Relaxed point defects in Mg2SiO4 (Pnma)

Each is one defect in a periodic cell, named by the atoms that it adds and removes. Nearby atoms may have rearranged, and its site needn't be the most stable one. Unless it was free, the lattice is the bulk crystal's, which may come from another functional.

In in place of one Si atom (InMg32O64Si15, charge +3), loosely relaxed in r2SCAN:
112
Lattice="0 -5.9744 -9.5041 0 5.9744 -9.5041 10.1835 -5.9744 0" pbc="T T T"
O 1.647 -0.221 -17.746
Si 0.955 -1.512 -16.984
Mg 5.134 -3.002 -16.666
Si 9.258 -4.48 -16.295
O 8.536 -5.773 -15.594
O 8.536 -3.187 -15.594
O 6.007 -1.438 -15.545
O 3.261 0.026 -15.53
O 0.604 1.494 -15.515
O 3.473 -3.202 -15.372
O 0.913 -1.48 -15.361
O 5.678 -4.481 -15.346
Si 4.183 -4.481 -14.639
Mg 2.865 -1.631 -14.385
Mg 10.025 -6.019 -14.264
Mg 0.034 -2.983 -14.251
Mg 10.024 -2.943 -14.264
Mg 7.347 -4.48 -14.237
Si 6.068 -1.472 -13.934
O 6.732 -6.166 -13.234
O 6.731 -2.795 -13.235
O 4.561 -1.418 -13.226
O 9.205 -4.481 -13.13
O 4.175 -4.481 -13.02
O 1.745 -2.691 -12.959
O 9.692 -7.434 -12.921
O 1.692 -0.016 -12.935
Si 1.011 -1.416 -12.243
Mg 5.114 -5.975 -11.892
Mg 2.317 -4.481 -11.932
Mg 5.114 -2.987 -11.893
Mg 7.943 -7.463 -11.818
Mg 7.942 -1.499 -11.818
Mg 5.231 -0.042 -11.845
Si 9.132 -4.481 -11.508
Mg 2.123 1.492 -11.472
O 8.576 -9.154 -10.823
O 6.063 -7.445 -10.776
O 8.458 -5.791 -10.801
O 0.609 -4.482 -10.828
O 8.458 -3.171 -10.801
O 6.062 -1.517 -10.776
O 0.417 1.494 -10.728
O 3.456 -5.781 -10.569
O 5.664 -4.481 -10.587
O 3.456 -3.182 -10.569
O 0.979 -1.408 -10.633
O 3.495 0.223 -10.635
O 5.721 1.493 -10.599
O 3.494 2.764 -10.635
O 0.978 4.396 -10.634
Si 4.181 -4.481 -9.877
Si 4.238 1.493 -9.876
Mg 2.827 -7.491 -9.572
Mg 2.827 -1.471 -9.572
Mg 10.101 -5.973 -9.463
Mg 0.017 -2.957 -9.534
Mg 10.101 -2.988 -9.462
Mg 0.016 5.944 -9.533
Mg 7.324 -4.48 -9.416
Mg 7.428 1.493 -9.447
Si 6.059 -7.458 -9.157
Si 6.058 -1.504 -9.157
O 6.786 -8.754 -8.457
O 4.537 -7.518 -8.496
O 4.537 -1.443 -8.496
O 6.785 -0.208 -8.456
O 9.336 -10.455 -8.397
O 6.697 -6.148 -8.403
O 9.196 -4.482 -8.362
O 6.696 -2.814 -8.401
O 4.211 1.493 -8.274
O 9.633 -7.464 -8.179
O 4.202 -4.48 -8.242
O 1.646 -2.766 -8.242
O 9.632 -1.497 -8.178
O 1.661 -0.181 -8.194
O 1.661 3.168 -8.193
Mg 2.287 -4.482 -7.488
Si 0.956 -1.475 -7.48
Mg 5.134 0.015 -7.162
Mg 2.287 1.493 -7.191
Mg 7.898 -7.44 -7.096
Mg 4.909 -6.066 -7.149
Mg 4.907 -2.894 -7.149
Mg 7.898 -1.521 -7.095
Si 9.217 -4.481 -6.748
O 0.55 1.493 -6.069
O 8.504 -5.773 -6.021
O 8.504 -3.188 -6.022
O 3.258 -3.011 -6.027
O 6.006 -1.548 -6.04
O 0.912 -1.507 -5.857
O 3.472 0.216 -5.868
O 5.315 -4.48 -5.017
Mg 2.865 -1.354 -4.879
In 2.612 -4.481 -4.758
Mg 0.034 -0.004 -4.747
Mg 7.489 -4.48 -4.572
Si 6.068 -1.514 -4.429
O 4.615 -4.48 -3.808
O 6.837 -6.2 -3.681
O 6.837 -2.761 -3.68
O 4.56 -1.569 -3.721
O 9.337 -4.482 -3.631
O 1.744 -0.297 -3.454
O 9.691 -7.502 -3.417
O 1.691 -2.974 -3.43
Si 1.011 -1.572 -2.739
Mg 5.231 -2.945 -2.34
Si 9.29 -4.481 -2.016
O 8.576 -5.783 -1.319

In in place of one Si atom (InMg32O64Si15, atomic moments summing to 0.9 μB), relaxed in r2SCAN:
112
Lattice="0 -5.9744 -9.5041 0 5.9744 -9.5041 10.1835 -5.9744 0" pbc="T T T"
O 1.632 -0.203 -17.734
Si 0.942 -1.498 -16.986
Mg 5.102 -2.977 -16.62
Si 9.248 -4.485 -16.285
O 8.543 -5.782 -15.568
O 8.544 -3.186 -15.569
O 3.355 -0.054 -15.594
O 0.578 1.489 -15.592
O 6.034 -1.486 -15.527
O 0.903 -1.498 -15.37
O 5.66 -4.484 -15.301
O 3.442 -3.192 -15.313
Si 4.158 -4.482 -14.607
Mg 2.809 -1.563 -14.329
Mg 0.011 0.002 -14.261
Mg 7.375 -4.484 -14.216
Si 6.041 -1.467 -13.91
O 6.747 -6.194 -13.201
O 9.259 -4.484 -13.15
O 6.747 -2.773 -13.201
O 4.536 -1.456 -13.209
O 4.171 -4.484 -12.991
O 1.665 -2.789 -12.956
O 1.686 -0.176 -12.951
O 9.651 -7.457 -12.939
O 4.149 1.491 -12.548
Si 0.974 -1.48 -12.24
Mg 5.099 -5.986 -11.899
Mg 2.273 -4.483 -11.937
Mg 5.1 -2.982 -11.898
Mg 7.92 -7.465 -11.85
Mg 7.921 -1.501 -11.849
Mg 5.119 -0.013 -11.776
Mg 2.283 1.49 -11.778
Si 9.228 -4.484 -11.533
O 8.524 -9.156 -10.826
O 6.054 -7.465 -10.776
O 8.525 -5.784 -10.826
O 0.547 -4.484 -10.837
O 8.525 -3.183 -10.826
O 6.055 -1.5 -10.778
O 0.537 1.491 -10.809
O 3.435 -5.791 -10.6
O 5.648 -4.485 -10.589
O 3.436 -3.179 -10.6
O 0.937 -1.484 -10.624
O 0.938 4.467 -10.623
O 3.421 0.179 -10.438
O 5.657 1.49 -10.431
O 3.422 2.802 -10.437
Si 4.142 -4.485 -9.902
Si 4.14 1.49 -9.771
Mg 10.17 -8.954 -9.527
Mg 2.824 -7.459 -9.524
Mg 10.182 -5.977 -9.501
Mg 7.368 -4.484 -9.47
Mg 10.182 -2.991 -9.501
Mg 2.823 -1.509 -9.525
Mg 10.171 -0.014 -9.526
Mg 7.388 1.491 -9.423
Si 6.078 -7.476 -9.158
Si 6.079 -1.488 -9.16
O 4.574 -7.479 -8.474
O 6.776 -6.169 -8.461
O 6.776 -2.797 -8.463
O 4.575 -1.485 -8.478
O 9.266 -10.459 -8.399
O 6.786 -8.762 -8.425
O 9.257 -4.484 -8.397
O 6.787 -0.205 -8.424
O 4.145 -4.486 -8.294
O 9.626 -7.469 -8.195
O 1.629 -2.791 -8.234
O 9.627 -1.498 -8.195
O 1.65 -0.194 -8.172
O 4.168 1.491 -8.156
O 1.65 3.174 -8.172
Si 0.941 -1.496 -7.482
Mg 2.272 -4.481 -7.298
Mg 5.091 -5.978 -7.193
Mg 5.087 -2.986 -7.199
Mg 2.282 1.49 -7.155
Mg 7.912 -7.47 -7.084
Mg 7.911 -1.497 -7.084
Mg 5.1 -0.016 -7.117
Si 9.236 -4.484 -6.781
O 8.53 -5.784 -6.067
O 8.53 -3.183 -6.067
O 3.34 -2.925 -6.107
O 0.549 1.492 -6.063
O 5.763 -4.481 -6.025
O 6.032 -1.507 -6.024
O 0.898 -1.493 -5.865
O 3.441 0.205 -5.81
In 3.956 -4.463 -4.948
Mg 0.012 -2.995 -4.757
Mg 2.804 -1.424 -4.829
Mg 10.174 -5.98 -4.749
Mg 7.369 -4.484 -4.727
Mg 10.175 -2.987 -4.749
Si 6.04 -1.525 -4.407
O 6.744 -6.142 -3.694
O 6.741 -2.826 -3.695
O 4.535 -1.537 -3.708
O 9.253 -4.484 -3.648
O 1.664 -0.203 -3.451
O 9.651 -7.485 -3.433
O 1.687 -2.815 -3.446
Si 0.974 -1.512 -2.736
Mg 5.12 -2.98 -2.27
Si 9.225 -4.484 -2.032
O 8.524 -5.786 -1.321

In in place of one Si atom (InMg32O64Si15, charge +2, atomic moments summing to 0.9 μB), loosely relaxed in r2SCAN:
112
Lattice="0 -5.9744 -9.5041 0 5.9744 -9.5041 10.1835 -5.9744 0" pbc="T T T"
O 1.632 -0.212 -17.77
Si 0.951 -1.496 -16.994
Mg 5.129 -2.998 -16.662
Si 9.251 -4.481 -16.296
O 8.531 -5.774 -15.592
O 8.531 -3.187 -15.592
O 6.011 -1.445 -15.533
O 3.256 0.019 -15.53
O 0.591 1.493 -15.525
O 3.466 -3.203 -15.377
O 0.899 -1.484 -15.37
O 5.672 -4.481 -15.347
Si 4.176 -4.48 -14.642
Mg 2.874 -1.616 -14.398
Mg 10.041 -6.011 -14.272
Mg 0.031 -2.977 -14.256
Mg 10.041 -2.951 -14.273
Mg 7.346 -4.48 -14.232
Si 6.073 -1.488 -13.918
O 6.746 -6.152 -13.224
O 6.746 -2.809 -13.225
O 4.566 -1.44 -13.215
O 9.216 -4.481 -13.125
O 4.168 -4.481 -13.024
O 1.746 -2.688 -12.965
O 9.696 -7.428 -12.926
O 1.694 -0.011 -12.932
Si 1.015 -1.413 -12.248
Mg 5.114 -5.972 -11.898
Mg 2.319 -4.481 -11.933
Mg 5.114 -2.988 -11.898
Mg 5.232 -0.047 -11.86
Mg 7.939 -7.462 -11.827
Mg 7.939 -1.5 -11.827
Si 9.134 -4.481 -11.503
Mg 2.118 1.493 -11.477
O 8.575 -9.155 -10.822
O 6.059 -7.442 -10.767
O 8.46 -5.791 -10.798
O 0.61 -4.481 -10.833
O 8.46 -3.171 -10.798
O 6.058 -1.519 -10.767
O 0.418 1.494 -10.719
O 3.455 -5.78 -10.573
O 5.664 -4.481 -10.589
O 3.455 -3.182 -10.573
O 0.977 -1.407 -10.639
O 3.492 0.223 -10.638
O 5.717 1.494 -10.605
O 3.491 2.765 -10.637
O 0.977 4.395 -10.639
Si 4.179 -4.481 -9.879
Si 4.235 1.494 -9.882
Mg 2.822 -7.479 -9.564
Mg 2.822 -1.482 -9.565
Mg 10.098 -5.977 -9.457
Mg 0.018 -2.961 -9.532
Mg 10.098 -2.985 -9.457
Mg 7.319 -4.481 -9.411
Mg 7.422 1.493 -9.448
Si 6.052 -7.452 -9.149
Si 6.052 -1.51 -9.149
O 6.778 -8.753 -8.453
O 4.533 -7.516 -8.487
O 4.532 -1.444 -8.487
O 6.777 -0.208 -8.453
O 9.316 -10.455 -8.399
O 6.696 -6.146 -8.394
O 9.193 -4.482 -8.356
O 6.695 -2.816 -8.393
O 1.632 -2.776 -8.266
O 4.209 1.494 -8.28
O 9.622 -7.465 -8.183
O 4.205 -4.48 -8.246
O 9.622 -1.496 -8.183
O 1.656 -0.187 -8.197
O 1.656 3.174 -8.196
Mg 2.291 -4.481 -7.459
Si 0.951 -1.491 -7.49
Mg 5.128 0.012 -7.158
Mg 2.278 1.493 -7.193
Mg 7.897 -7.439 -7.092
Mg 4.894 -6.063 -7.124
Mg 4.893 -2.898 -7.124
Mg 7.897 -1.523 -7.092
Si 9.21 -4.481 -6.743
O 0.545 1.493 -6.067
O 8.499 -5.773 -6.015
O 8.5 -3.189 -6.016
O 3.254 -3.005 -6.027
O 6.011 -1.542 -6.029
O 0.898 -1.504 -5.867
O 3.466 0.217 -5.873
O 5.375 -4.481 -5.055
Mg 2.874 -1.37 -4.893
In 2.68 -4.481 -4.767
Mg 0.031 -0.011 -4.752
Mg 7.487 -4.48 -4.559
Si 6.073 -1.498 -4.414
O 4.679 -4.481 -3.826
O 6.849 -6.217 -3.667
O 6.849 -2.744 -3.667
O 4.566 -1.546 -3.711
O 9.34 -4.482 -3.629
O 1.746 -0.3 -3.46
O 9.695 -7.509 -3.422
O 1.693 -2.978 -3.428
Si 1.015 -1.575 -2.744
Mg 5.233 -2.94 -2.356
Si 9.291 -4.482 -2.014
O 8.575 -5.782 -1.318
Mg 0.018 -0.026 -0.027
